Relaxed structures from a DFT study of an O vacancy near the interface of amorphous Al2O3 on amorphous In3GaZn2O8

They can include metastable forms and reference structures, such as a clean host or a free molecule. Learned potentials proposed many of the starting structures, and made any amorphous part.

A reaction's end (Al52Ga10H2In30O157Zn20, charge +2), relaxed in r2SCAN:
271
Lattice="11 0 0 0 11 0 0 0 26.1985" pbc="T T T"
O 7.536 9.475 0.25
O 0.327 10.06 0.213
In 8.234 3.517 0.409
In 2.551 3.741 0.645
O 5.538 7.157 0.624
Zn 6.935 0.238 0.807
Zn 3.599 0.327 0.769
O 9.222 5.174 1.03
Ga 5.729 5.27 1.048
In 3.465 7.447 1.101
In 9.394 9.107 1.073
O 5.979 3.194 1.159
O 1.316 7.725 1.169
O 3.85 5.213 1.419
In 0.086 6.024 1.427
Zn 0.049 2.43 1.625
O 9.184 2.23 1.709
O 3.272 9.665 1.736
O 3.299 2.031 1.909
Zn 1.336 9.706 1.953
O 1.041 3.975 2.291
O 5.846 0.106 2.435
O 9.441 7.492 2.409
O 0.862 0.782 2.548
O 8.851 10.518 2.566
Zn 8.448 5.737 2.722
In 5.329 2.119 2.791
O 6.515 5.623 2.768
O 3.95 7.254 3.172
Ga 2.334 1.528 3.448
Zn 4.107 5.179 3.405
Ga 10.325 0.099 3.49
Zn 8.878 2.742 3.521
O 0.56 6.505 3.639
O 0.237 9.438 3.632
In 4.292 9.457 3.553
O 7.168 1.978 3.925
O 9.443 4.512 4.036
Ga 10.191 7.74 4.109
In 7.267 10.694 4.118
O 4.691 3.519 4.225
O 6.147 8.925 4.233
O 3.537 0.363 4.271
In 0.636 4.43 4.342
Zn 2.312 7.116 4.27
O 10.059 1.513 4.594
In 6.379 6.883 4.564
O 2.639 5.287 4.829
O 1.775 2.562 4.873
O 8.525 7.118 5.003
O 2.95 8.705 5.214
Zn 1.179 9.473 5.354
O 8.847 10.166 5.549
In 6.343 2.875 5.613
O 6.835 4.988 5.689
O 10.833 8.096 5.908
Zn 4.314 0.491 6.022
O 6.35 0.496 5.959
In 3.2 3.832 6.101
In 8.942 5.021 6.061
O 5.182 6.952 6.316
In 9.149 1.051 6.435
O 0.09 4.797 6.383
Zn 1.21 1.526 6.465
O 4.562 2.351 6.625
O 8.164 2.963 6.752
In 8.847 8.406 6.784
O 1.292 10.616 6.853
Zn 0.369 6.564 7.066
In 3.857 8.273 7.103
Zn 5.87 5.47 7.324
O 10.672 1.788 7.548
O 4.296 10.325 7.633
O 2.153 2.822 7.676
O 9.338 6.46 7.669
O 1.751 7.768 7.885
O 7.157 8.783 7.936
O 4.164 4.698 8.049
In 6.413 10.783 7.965
Ga 0.923 9.483 8.213
O 8.324 0.577 8.347
In 4.013 2.543 8.678
In 7.782 2.782 8.841
O 10.168 9.223 8.85
O 5.944 1.699 8.947
In 0.407 3.108 8.895
O 6.836 4.812 8.938
O 4.328 8.04 9.22
Zn 8.637 5.611 9.269
O 9.503 3.856 9.641
Zn 2.229 7.531 9.812
In 6.486 8.133 9.774
O 1.81 9.687 9.847
In 3.94 10.145 9.863
O 3.229 1.138 10.045
In 4.717 5.237 9.992
In 9.262 10.992 10.066
O 6.061 10.17 10.247
O 10.805 1.359 10.376
O 1.725 3.716 10.392
O 8.443 7.241 10.401
Ga 10.116 8.063 10.367
O 0.483 6.912 10.617
Zn 1.454 0.444 10.67
O 4.635 3.289 10.729
Zn 5.991 1.647 10.915
O 8.002 1.696 10.861
O 3.139 6.325 11.043
O 5.929 6.509 11.095
Ga 2.967 2.719 11.493
In 9.635 2.691 11.623
O 9.807 9.518 11.563
In 1.381 5.314 11.811
O 3.784 9.554 12.013
H 6.877 4.423 12.192
Zn 7.675 6.792 12.184
O 2.038 1.299 12.329
In 4.437 7.479 12.283
O 10.657 4.181 12.477
O 5.407 1.212 12.679
O 7.654 4.763 12.651
O 6.285 8.451 12.734
Zn 5.623 10.305 12.678
O 2.875 4.062 12.777
Ga 9.938 8.99 13.349
O 10.029 1.409 13.367
O 8.729 7.575 13.614
Ga 0.86 1.419 13.696
O 0.65 8.403 13.713
In 2.499 9.507 13.657
O 1.044 5.662 14.037
O 3.385 7.56 14.006
H 5.18 3.614 14.147
Ga 5.812 2.091 14.213
Al 0.005 4.287 14.187
Al 7.88 4.309 14.366
O 7.597 2.583 14.512
Zn 3.54 4.352 14.452
In 7.13 8.557 14.64
O 1.337 10.937 14.626
O 0.953 2.917 14.745
O 6.366 10.489 14.657
Al 0.817 7.117 14.932
O 9.383 9.929 14.888
O 9.488 4.703 14.989
In 9.079 1.099 15.235
O 7.209 5.625 15.362
O 3.113 9.407 15.729
O 4.03 5.734 15.831
O 5.217 1.578 15.934
O 10.305 7.284 15.871
Al 3.649 7.645 15.851
O 5.62 7.661 15.945
Al 8.891 6.201 16.041
O 1.948 6.924 16.244
Al 6.115 0.066 16.293
O 2.979 3.541 16.297
Al 9.823 8.95 16.349
Al 1.863 10.523 16.324
Al 5.716 5.835 16.407
Al 1.188 2.659 16.546
O 10.34 2.131 16.646
O 8.144 8.199 16.62
Al 2.317 5.224 16.73
O 7.806 0.394 16.794
O 2.039 1.163 16.897
Al 4.497 2.854 16.996
O 0.618 4.356 17.01
O 0.31 9.741 16.965
O 5.706 4.155 17.187
Al 9.763 3.631 17.434
O 5.52 9.816 17.376
O 8.85 5.191 17.503
Al 6.525 8.223 17.51
O 8.021 2.898 17.827
O 3.872 7.744 17.869
O 6.566 6.377 17.979
Al 7.234 4.466 18.116
O 2.603 10.265 18.211
Al 7.888 1.244 18.364
Al 4.1 9.405 18.351
O 4.17 2.036 18.484
O 2.534 5.318 18.468
Al 0.839 9.637 18.706
Al 2.503 1.141 18.753
O 1.392 2.612 18.784
Al 2.712 6.982 18.973
O 6.435 0.616 19.155
O 10.167 3.517 19.204
Al 1.104 4.401 19.15
O 1.324 8.014 19.176
O 6.82 8.545 19.241
O 10.142 9.116 19.272
O 9.317 0.895 19.355
O 0.013 5.774 19.452
O 0.799 0.248 19.552
Al 10.859 1.878 19.56
Al 7.189 6.811 19.723
O 7.481 4.768 19.87
Al 10.647 7.459 19.926
Al 5.048 1.562 19.998
Al 9.408 5.064 19.992
O 8.902 6.835 20.046
O 4.514 9.38 20.136
Al 6.352 10.004 20.304
Al 9.452 10.369 20.272
O 3.316 0.905 20.431
O 3.412 6.799 20.571
O 1.818 4.332 20.92
O 5.902 6.408 20.887
O 5.897 2.854 20.974
O 7.944 10.239 21.072
O 0.418 1.932 21.281
Al 6.099 4.652 21.343
Al 4.803 7.783 21.323
O 5.544 0.384 21.389
Al 0.939 0.218 21.488
O 2.043 9.834 21.535
Al 3.764 10.49 21.501
O 0.123 7.447 21.637
O 9.82 4.652 21.654
Al 2.922 5.521 21.674
O 10.391 10.43 21.738
O 6.149 8.809 21.959
Al 1.346 3.115 22.116
O 4.337 4.585 22.216
Al 6.489 1.691 22.319
Al 1.67 8.179 22.402
Al 0.085 5.779 22.556
O 3.599 8.311 22.591
O 8.149 2.301 22.699
Al 7.528 9.593 22.667
O 7.155 4.866 22.837
O 1.863 6.331 22.825
O 2.737 2.428 23.017
Al 8.79 4.105 22.994
O 3.954 10.927 23.304
O 0.996 0.437 23.428
O 0.62 4.072 23.355
Al 10.416 10.01 23.438
Al 4.117 3.41 23.527
O 8.947 8.909 23.478
O 6.995 0.094 23.57
O 5.561 2.397 23.695
O 9.78 5.892 23.788
Al 2.627 0.873 23.893
O 0.713 8.824 23.869
O 4.96 6.443 24.065
Al 6.508 5.768 24.241
Al 4.099 7.912 24.221
Al 8.527 1.518 24.273
Al 9.201 7.386 24.431
Al 5.382 10.802 24.36
O 9.811 0.329 24.577
O 9.318 3.359 24.614
O 5.342 9.098 24.826
O 7.506 7.12 24.851
Al 0.043 3.855 24.983
O 3.981 3.388 25.308
Al 0.505 0.605 25.377
O 2.772 8.039 25.353
O 2.321 0.608 25.566
Al 5.66 2.586 25.598
O 6.556 4.606 25.579
Al 0.981 8.403 25.63
O 7.434 1.785 25.661
O 5.163 0.764 25.84
O 10.229 7.762 25.808
Al 6.506 8.215 25.837
O 0.445 2.334 25.868
O 0.993 4.957 25.984

A reaction's end (Al52Ga10H2In30O157Zn20, charge +2), relaxed in r2SCAN:
271
Lattice="11 0 0 0 11 0 0 0 26.1985" pbc="T T T"
O 0.351 10.052 0.22
O 7.548 9.463 0.251
In 8.233 3.504 0.438
O 5.537 7.143 0.632
In 2.563 3.699 0.653
Zn 6.975 0.235 0.814
Zn 3.655 0.288 0.784
O 9.246 5.157 1.02
Ga 5.728 5.251 1.054
In 3.462 7.415 1.109
In 9.402 9.093 1.086
O 5.994 3.172 1.166
O 1.317 7.711 1.181
O 3.855 5.18 1.42
In 0.104 6.001 1.457
Zn 0.053 2.395 1.646
O 9.188 2.202 1.717
O 3.284 9.632 1.742
O 3.31 1.998 1.911
Zn 1.349 9.7 1.957
O 1.051 3.934 2.301
O 5.85 0.085 2.414
O 9.434 7.47 2.409
O 0.862 0.747 2.56
O 8.842 10.51 2.56
Zn 8.455 5.715 2.71
In 5.333 2.092 2.791
O 6.528 5.591 2.763
O 3.948 7.203 3.171
Ga 2.344 1.494 3.446
Zn 4.095 5.142 3.411
Ga 10.316 0.071 3.498
Zn 8.87 2.705 3.531
O 0.547 6.464 3.637
O 0.215 9.403 3.609
In 4.289 9.416 3.561
O 7.164 1.937 3.935
O 9.43 4.479 4.021
Ga 10.175 7.705 4.114
In 7.252 10.656 4.116
O 4.685 3.486 4.221
O 6.149 8.883 4.212
O 3.551 0.334 4.269
In 0.624 4.381 4.34
Zn 2.303 7.07 4.26
O 10.054 1.482 4.608
In 6.381 6.841 4.556
O 2.622 5.246 4.834
O 1.764 2.52 4.86
O 8.517 7.081 5.003
O 2.948 8.665 5.179
Zn 1.179 9.434 5.303
O 8.836 10.119 5.532
In 6.325 2.839 5.614
O 6.823 4.946 5.705
O 10.839 8.056 5.896
O 6.331 0.447 5.962
Zn 4.292 0.466 6.038
In 8.927 4.988 6.046
In 3.169 3.79 6.108
O 5.14 6.884 6.263
In 9.113 0.999 6.432
Zn 1.185 1.458 6.436
O 0.067 4.734 6.367
O 4.553 2.33 6.633
O 8.153 2.917 6.753
In 8.851 8.378 6.803
O 1.36 10.553 6.802
Zn 0.373 6.499 7.049
In 3.834 8.202 7.07
Zn 5.799 5.421 7.315
O 10.668 1.6 7.584
O 2.115 2.749 7.629
O 9.339 6.416 7.64
O 4.279 10.258 7.627
O 1.768 7.688 7.84
O 7.125 8.711 7.939
In 6.379 10.712 7.969
O 4.143 4.67 8.12
Ga 0.913 9.393 8.118
O 8.273 0.517 8.331
In 3.955 2.536 8.687
O 10.147 9.154 8.717
In 7.694 2.725 8.819
In 0.352 2.982 8.903
O 5.873 1.621 8.956
O 6.789 4.811 8.956
Zn 8.633 5.554 9.217
O 4.306 7.933 9.169
O 9.443 3.796 9.572
Zn 2.314 7.473 9.799
In 6.47 8.004 9.771
O 1.763 9.622 9.763
In 3.877 10.053 9.813
In 9.274 0.024 10.037
O 3.162 1.067 10.032
In 4.822 5.183 10.086
O 1.818 3.613 10.22
Ga 10.132 8.011 10.246
O 6.002 10.014 10.268
O 10.768 1.393 10.435
O 8.471 7.165 10.361
O 0.516 6.856 10.482
Zn 1.336 0.325 10.603
O 4.611 3.216 10.746
O 7.938 1.636 10.811
Zn 5.965 1.744 10.968
O 3.214 6.264 11.114
O 5.964 6.545 11.258
Ga 2.905 2.51 11.4
O 9.882 9.505 11.418
In 9.341 2.873 11.646
In 1.431 5.211 11.599
O 3.674 9.379 11.925
Zn 7.851 6.394 12.121
O 1.996 1.006 12.341
O 10.853 4.004 12.313
Zn 5.56 10.173 12.278
O 7.952 4.468 12.48
O 5.427 1.002 12.641
In 4.385 7.315 12.572
O 2.693 3.799 12.672
O 5.994 8.548 13.12
Ga 10.014 8.93 13.191
O 9.906 1.493 13.371
O 8.704 7.641 13.384
H 5.54 4.973 13.483
Ga 0.724 1.405 13.588
O 0.742 8.518 13.56
In 2.487 9.787 13.576
O 1.12 5.701 13.802
Al 0.179 4.276 13.987
H 4.963 3 14.09
O 4.998 5.493 14.095
Al 8.087 4.212 14.186
O 3.104 7.688 14.162
Ga 5.929 1.661 14.293
Zn 3.529 3.868 14.273
O 7.561 2.588 14.584
In 7.349 8.839 14.563
O 1.238 0.05 14.712
O 1.033 2.894 14.677
Al 1.253 7.183 14.652
O 9.434 9.883 14.762
O 9.697 4.607 14.851
O 6.711 10.881 14.859
O 7.522 5.689 15.095
In 8.925 1.017 15.197
Al 5.877 5.772 15.698
O 10.491 7.307 15.702
O 3.11 9.606 15.739
Al 9.187 6.08 15.818
O 5.43 7.453 15.974
Al 3.624 7.905 15.976
O 5.296 1.585 16.155
O 3.267 3.932 16.179
O 2.185 6.725 16.161
Al 9.911 8.926 16.242
Al 0.914 2.565 16.408
Al 1.845 10.67 16.37
O 8.132 8.344 16.507
Al 6.261 0.155 16.609
O 10.207 2.113 16.624
Al 2.123 5.122 16.833
O 2.059 1.364 16.909
O 5.805 4.404 16.868
O 7.982 0.386 17.008
Al 4.635 3.036 16.951
O 0.598 4.236 16.989
O 0.318 9.797 16.984
O 8.933 5.209 17.343
O 5.508 9.728 17.308
Al 9.682 3.598 17.491
Al 6.555 8.151 17.481
O 7.933 3.013 17.884
O 3.738 7.869 17.887
Al 7.256 4.707 18.018
O 6.752 6.46 18.05
O 2.598 10.438 18.225
Al 4.082 9.503 18.377
Al 7.912 1.367 18.468
O 4.205 2.369 18.511
O 2.443 5.338 18.528
Al 2.601 1.353 18.731
Al 0.8 9.702 18.742
O 6.351 0.674 19.021
O 1.386 2.642 18.99
Al 2.671 7.015 19.005
O 10.159 3.551 19.239
O 1.305 8.073 19.188
O 6.821 8.618 19.226
Al 1.069 4.41 19.311
O 10.119 9.144 19.308
O 9.275 1.027 19.516
O 10.981 5.811 19.464
O 0.671 0.236 19.676
Al 10.857 1.917 19.698
O 7.522 4.827 19.849
Al 7.227 6.907 19.758
Al 5.09 1.681 19.969
Al 10.639 7.506 19.973
Al 9.389 5.107 20.065
O 4.507 9.439 20.142
O 8.918 6.889 20.18
Al 6.36 10.031 20.299
Al 9.498 10.434 20.306
O 3.398 0.989 20.353
O 3.415 6.824 20.579
O 5.921 6.46 20.901
O 5.976 2.906 20.973
O 1.794 4.398 21.025
O 7.955 10.276 21.054
O 5.594 0.455 21.34
Al 6.157 4.703 21.33
Al 4.805 7.825 21.326
O 0.405 1.954 21.408
Al 3.795 10.6 21.467
Al 0.902 0.228 21.59
O 2.09 9.912 21.576
O 9.874 4.649 21.69
Al 2.954 5.569 21.733
O 0.186 7.46 21.662
O 10.367 10.423 21.828
O 6.147 8.863 21.942
Al 1.365 3.136 22.199
O 4.366 4.601 22.211
Al 6.534 1.725 22.324
Al 1.705 8.216 22.442
Al 0.133 5.791 22.603
O 3.61 8.301 22.613
Al 7.545 9.618 22.647
O 8.191 2.324 22.723
O 7.191 4.893 22.842
O 1.898 6.361 22.896
O 2.78 2.435 23.027
Al 8.83 4.135 23.035
O 4.006 10.964 23.278
O 0.654 4.1 23.429
O 1.033 0.463 23.488
Al 4.155 3.431 23.532
O 8.919 8.888 23.498
Al 10.379 9.972 23.508
O 7.015 0.106 23.556
O 5.6 2.426 23.692
O 9.783 5.892 23.798
Al 2.679 0.884 23.922
O 0.724 8.841 23.893
O 4.96 6.42 24.086
Al 4.106 7.893 24.24
Al 8.568 1.536 24.293
Al 6.512 5.755 24.256
Al 5.415 10.79 24.354
Al 9.186 7.37 24.456
O 9.826 0.323 24.614
O 9.346 3.359 24.65
O 5.355 9.087 24.825
O 7.503 7.097 24.884
Al 0.061 3.851 25.041
O 3.998 3.375 25.312
Al 0.551 0.594 25.385
O 2.78 8.034 25.368
O 2.371 0.595 25.59
Al 5.68 2.578 25.598
O 6.561 4.584 25.584
Al 0.992 8.397 25.65
O 7.456 1.778 25.666
O 5.189 0.756 25.827
O 10.232 7.77 25.807
O 0.489 2.323 25.895
Al 6.507 8.207 25.856
O 1.018 4.957 26.022

A reaction's end (Al52Ga10H2In30O157Zn20, charge +2), relaxed in r2SCAN:
271
Lattice="11 0 0 0 11 0 0 0 26.1985" pbc="T T T"
O 7.551 9.444 0.249
O 0.356 10.036 0.227
In 8.229 3.486 0.44
In 2.567 3.674 0.647
O 5.523 7.121 0.611
Zn 6.969 0.22 0.794
Zn 3.663 0.26 0.769
O 9.238 5.141 1.022
Ga 5.729 5.233 1.049
In 3.456 7.39 1.124
In 9.401 9.069 1.1
O 6 3.154 1.154
O 1.312 7.692 1.196
O 3.858 5.154 1.418
In 0.104 5.976 1.469
O 9.193 2.182 1.71
Zn 0.059 2.368 1.651
O 3.288 9.613 1.747
O 3.315 1.968 1.898
Zn 1.353 9.678 1.968
O 1.052 3.912 2.304
O 5.862 0.066 2.402
O 9.435 7.446 2.424
O 0.869 0.721 2.567
O 8.853 10.485 2.573
Zn 8.454 5.689 2.722
In 5.343 2.07 2.783
O 6.523 5.578 2.761
O 3.948 7.176 3.178
Ga 2.359 1.466 3.444
Zn 4.107 5.117 3.413
Ga 10.327 0.042 3.513
Zn 8.879 2.675 3.531
O 0.549 6.437 3.649
O 0.224 9.376 3.624
In 4.289 9.388 3.57
O 7.169 1.913 3.933
O 9.43 4.452 4.029
Ga 10.177 7.677 4.132
In 7.26 10.632 4.12
O 4.692 3.456 4.218
O 6.154 8.859 4.209
O 3.571 0.314 4.273
In 0.627 4.353 4.348
Zn 2.306 7.041 4.275
O 10.052 1.452 4.616
In 6.388 6.818 4.577
O 2.631 5.215 4.837
O 1.771 2.487 4.858
O 8.521 7.054 5.022
O 2.958 8.635 5.189
Zn 1.185 9.398 5.321
O 8.839 10.083 5.55
In 6.34 2.812 5.619
O 6.825 4.918 5.721
O 10.845 8.023 5.911
Zn 4.31 0.441 6.048
O 6.352 0.426 5.973
In 3.18 3.753 6.101
In 8.933 4.96 6.061
O 5.153 6.862 6.285
In 9.115 0.964 6.446
Zn 1.204 1.415 6.435
O 0.074 4.705 6.376
O 4.57 2.311 6.641
O 8.166 2.89 6.763
In 8.861 8.35 6.836
O 1.379 10.514 6.818
Zn 0.384 6.468 7.071
In 3.838 8.175 7.09
Zn 5.802 5.39 7.34
O 10.685 1.559 7.577
O 2.129 2.72 7.622
O 4.295 10.233 7.631
O 9.347 6.384 7.657
O 1.783 7.654 7.861
O 7.137 8.692 7.984
In 6.391 10.693 7.987
Ga 0.921 9.354 8.134
O 4.159 4.649 8.168
O 8.29 0.497 8.36
In 3.964 2.519 8.699
O 10.158 9.116 8.736
In 7.713 2.706 8.834
In 0.359 2.949 8.886
O 5.888 1.602 8.961
O 6.812 4.772 8.973
Zn 8.641 5.54 9.248
O 4.309 7.923 9.193
O 9.471 3.778 9.578
Zn 2.359 7.455 9.85
In 6.479 8.008 9.827
O 1.761 9.6 9.779
In 3.876 10.024 9.823
O 3.174 1.034 10.035
In 9.271 0.01 10.082
In 4.868 5.14 10.139
O 1.833 3.537 10.216
Ga 10.158 7.983 10.273
O 6.005 10.031 10.295
O 10.775 1.384 10.449
O 8.498 7.141 10.398
O 0.556 6.833 10.498
Zn 1.336 0.306 10.601
O 7.958 1.633 10.844
O 4.627 3.162 10.763
Zn 5.993 1.693 10.971
O 3.248 6.218 11.175
O 5.993 6.529 11.266
Ga 2.935 2.449 11.422
O 9.86 9.475 11.444
In 1.468 5.139 11.551
In 9.376 2.9 11.66
O 3.671 9.346 11.926
Zn 7.852 6.374 12.16
O 2.015 0.949 12.349
O 10.828 4.144 12.345
Zn 5.487 10.153 12.295
O 8.002 4.447 12.472
O 5.408 1.015 12.695
O 2.662 3.704 12.697
In 4.449 7.188 12.709
H 5.261 3.175 13.075
O 6.019 8.539 13.096
Ga 9.977 8.905 13.224
O 9.948 1.518 13.361
H 5.419 3.748 13.533
O 8.686 7.602 13.472
O 0.71 8.458 13.528
Ga 0.771 1.41 13.602
In 2.459 9.76 13.555
Al 0.146 4.297 14.037
O 1.296 5.599 14.022
Al 8.035 4.22 14.187
Zn 3.205 4.518 14.246
O 4.792 5.602 14.207
O 3.063 7.75 14.196
Ga 6.077 1.46 14.325
O 7.581 2.549 14.554
In 7.287 8.828 14.623
O 1.205 0.012 14.704
O 0.972 2.891 14.698
Al 1.239 7.205 14.707
O 9.41 9.9 14.771
O 9.651 4.646 14.874
O 6.605 10.796 15.009
O 7.456 5.695 15.078
In 9.059 1.063 15.233
Al 5.785 5.828 15.623
O 10.507 7.334 15.685
Al 9.109 6.186 15.785
O 3.141 9.657 15.776
O 5.269 1.707 16.026
O 5.477 7.564 15.985
Al 3.636 7.961 15.996
O 3.15 3.969 16.155
O 2.178 6.819 16.238
Al 9.907 8.943 16.249
Al 0.975 2.624 16.443
Al 1.84 10.68 16.362
O 8.16 8.291 16.526
O 10.264 2.154 16.682
Al 6.236 0.292 16.799
O 5.755 4.474 16.837
O 2.097 1.371 16.869
Al 4.573 3.129 16.871
Al 2.084 5.199 16.857
O 8.046 0.441 16.967
O 0.566 4.303 16.991
O 0.314 9.813 16.985
O 8.941 5.337 17.339
Al 9.736 3.73 17.432
O 5.51 9.792 17.415
Al 6.538 8.176 17.504
O 7.997 3.125 17.754
O 3.76 7.884 17.921
Al 7.251 4.771 17.953
O 6.711 6.489 18.072
O 2.565 10.461 18.261
Al 7.979 1.502 18.373
O 4.151 2.465 18.441
Al 4.058 9.523 18.41
O 2.426 5.355 18.551
O 6.306 0.977 18.676
Al 2.632 1.405 18.669
Al 0.783 9.707 18.742
O 1.357 2.635 18.933
Al 2.671 7.032 19.023
O 10.158 3.587 19.217
O 1.306 8.092 19.216
Al 1.051 4.418 19.317
O 6.825 8.604 19.257
O 10.093 9.135 19.29
O 9.21 1.08 19.541
O 10.978 5.83 19.488
O 0.555 0.216 19.691
Al 10.823 1.933 19.668
Al 5.123 1.74 19.846
O 7.512 4.834 19.82
Al 7.218 6.881 19.765
Al 10.619 7.519 19.987
Al 9.378 5.115 20.061
O 8.903 6.889 20.214
O 4.494 9.403 20.185
O 3.445 1.018 20.274
Al 9.502 10.457 20.281
Al 6.349 9.862 20.43
O 3.4 6.812 20.605
O 5.976 2.912 20.942
O 5.913 6.455 20.921
O 1.789 4.371 21.016
O 7.97 10.207 21.053
O 5.682 0.451 21.166
Al 6.155 4.697 21.319
O 0.392 1.961 21.38
Al 4.773 7.784 21.386
Al 3.779 10.639 21.398
Al 0.857 0.232 21.583
O 2.086 9.953 21.56
O 9.871 4.644 21.685
Al 2.936 5.541 21.736
O 0.169 7.476 21.679
O 10.334 10.419 21.842
O 6.146 8.834 21.997
Al 1.352 3.123 22.195
O 4.356 4.582 22.208
Al 6.551 1.712 22.267
Al 1.695 8.211 22.446
Al 0.117 5.788 22.6
O 3.573 8.302 22.641
O 8.199 2.316 22.709
Al 7.582 9.594 22.67
O 7.191 4.878 22.834
O 1.877 6.344 22.89
O 2.771 2.406 23.003
Al 8.832 4.129 23.033
O 4.047 10.989 23.196
O 0.649 4.085 23.428
O 7.01 0.092 23.516
O 1.016 0.462 23.477
Al 4.155 3.392 23.507
O 8.935 8.87 23.532
Al 10.385 9.966 23.519
O 5.604 2.393 23.653
O 9.771 5.872 23.802
Al 2.68 0.845 23.88
O 0.737 8.843 23.906
O 4.973 6.439 24.033
Al 6.509 5.746 24.243
Al 8.585 1.542 24.284
Al 4.096 7.89 24.256
Al 5.42 10.79 24.324
Al 9.186 7.346 24.477
O 9.829 0.316 24.623
O 9.355 3.338 24.649
O 5.342 9.092 24.828
O 7.498 7.084 24.886
Al 0.072 3.828 25.044
O 4.001 3.352 25.288
Al 0.567 0.573 25.384
O 2.776 8.004 25.386
O 2.393 0.533 25.549
O 7.456 1.766 25.647
Al 5.686 2.566 25.575
O 6.55 4.568 25.567
Al 0.992 8.381 25.664
O 5.191 0.745 25.802
O 10.238 7.747 25.82
O 0.524 2.302 25.898
Al 6.499 8.198 25.851
O 1.019 4.938 26.027
